Relaxed structures from a DFT study of these cases:
- bulk polar (Pca21) Hf0.5Zr0.5O2; ordered alloy, stress-free
- bulk fluorite-type CoSi2; stress-free
- a shorted capacitor of polar (Pca21) Hf0.5Zr0.5O2 (001) between Si-ended CoSi2(001) electrodes; 12 cation planes thick, ordered alloy, fluorite-type CoSi2 strained to fit the film, abrupt single-domain model

They can include metastable forms, forms that only their symmetry keeps from distorting, and reference structures, such as a clean host or a free molecule. Many lattices were held, and may come from another functional. Learned potentials proposed many of the starting structures, and made any amorphous part.

A periodic stack of film and electrode (6 Co, 12 Hf, 48 O, 16 Si and 12 Zr atoms), relaxed in r2SCAN+rVV10 with its third lattice vector free:
94
Lattice="0.0015 5.0351 0 -5.2453 0 0 -2.4938 -0.0505 41.1614" pbc="T T T"
O -1.891 0.934 0.642
O -4.524 1.619 0.66
O -1.219 3.596 1.233
O -3.865 4.001 1.232
Hf -5.064 2.63 2.491
Zr -2.444 4.989 2.494
O -0.676 0.935 3.197
O -3.307 1.663 3.176
O -1.373 3.608 3.753
O -4.018 4.006 3.755
Zr -2.778 2.63 5.03
Hf -5.402 4.966 5.023
O -1.919 0.908 5.7
O -4.548 1.635 5.726
O -1.205 3.6 6.288
O -3.85 4.002 6.286
Hf -5.063 2.64 7.552
Zr -2.441 4.982 7.56
O -3.3 1.667 8.23
O -0.673 0.939 8.256
O -1.368 3.608 8.816
O -4.013 4.01 8.817
Zr -2.775 2.628 10.089
Hf -5.4 4.968 10.082
O -1.919 0.907 10.759
O -4.546 1.636 10.784
O -1.204 3.599 11.347
O -3.849 4.001 11.345
Hf -5.061 2.639 12.612
Zr -2.441 4.98 12.618
O -5.917 0.936 13.313
O -3.299 1.667 13.287
O -1.368 3.606 13.875
O -4.012 4.009 13.877
Zr -2.775 2.627 15.147
Hf -5.401 4.967 15.141
O -1.921 0.904 15.816
O -4.548 1.636 15.842
O -1.206 3.598 16.407
O -3.85 4 16.405
Hf -5.063 2.638 17.671
Zr -2.443 4.978 17.677
O -3.299 1.667 18.343
O -5.917 0.933 18.369
O -1.369 3.604 18.936
O -4.014 4.009 18.937
Zr -2.78 2.624 20.205
Hf -5.406 4.968 20.198
O -1.931 0.896 20.866
O -4.559 1.644 20.888
O -6.457 3.594 21.469
O -3.856 4.003 21.467
Hf -5.061 2.642 22.725
Zr -2.44 4.968 22.735
O -5.898 0.914 23.394
O -3.282 1.68 23.367
O -6.601 3.589 24.003
O -4.003 4.012 24.004
Zr -2.786 2.596 25.243
Hf -5.415 4.985 25.237
O -1.942 0.874 25.858
O -4.566 1.659 25.896
O -6.482 3.577 26.567
O -3.884 4.015 26.566
Hf -5.005 2.739 27.785
Zr -2.388 4.852 27.816
O -6.243 1.227 28.415
O -3.633 1.355 28.419
Si -3.641 1.242 30.146
Si -6.296 1.254 30.142
Si -6.292 3.773 30.073
Si -3.703 3.783 30.075
Co -4.992 0.035 31.398
Co -2.368 2.511 31.389
Si -6.304 1.271 32.849
Si -3.681 1.274 32.846
Si -6.305 3.791 32.816
Si -3.68 3.786 32.816
Co -2.372 0.016 34.206
Co -4.994 2.529 34.206
Si -6.311 3.793 35.539
Si -3.687 3.789 35.547
Si -6.3 1.279 35.592
Si -3.68 1.265 35.588
Co -5.001 -0.022 36.999
Co -2.377 2.565 37
Si -3.781 3.697 38.242
Si -6.414 3.898 38.249
Si -3.516 1.146 38.342
Si -6.143 1.4 38.327
O -3.89 3.656 39.914
O -6.517 3.919 39.921
Zr -5.281 2.591 41.123
Hf -2.654 4.892 41.151
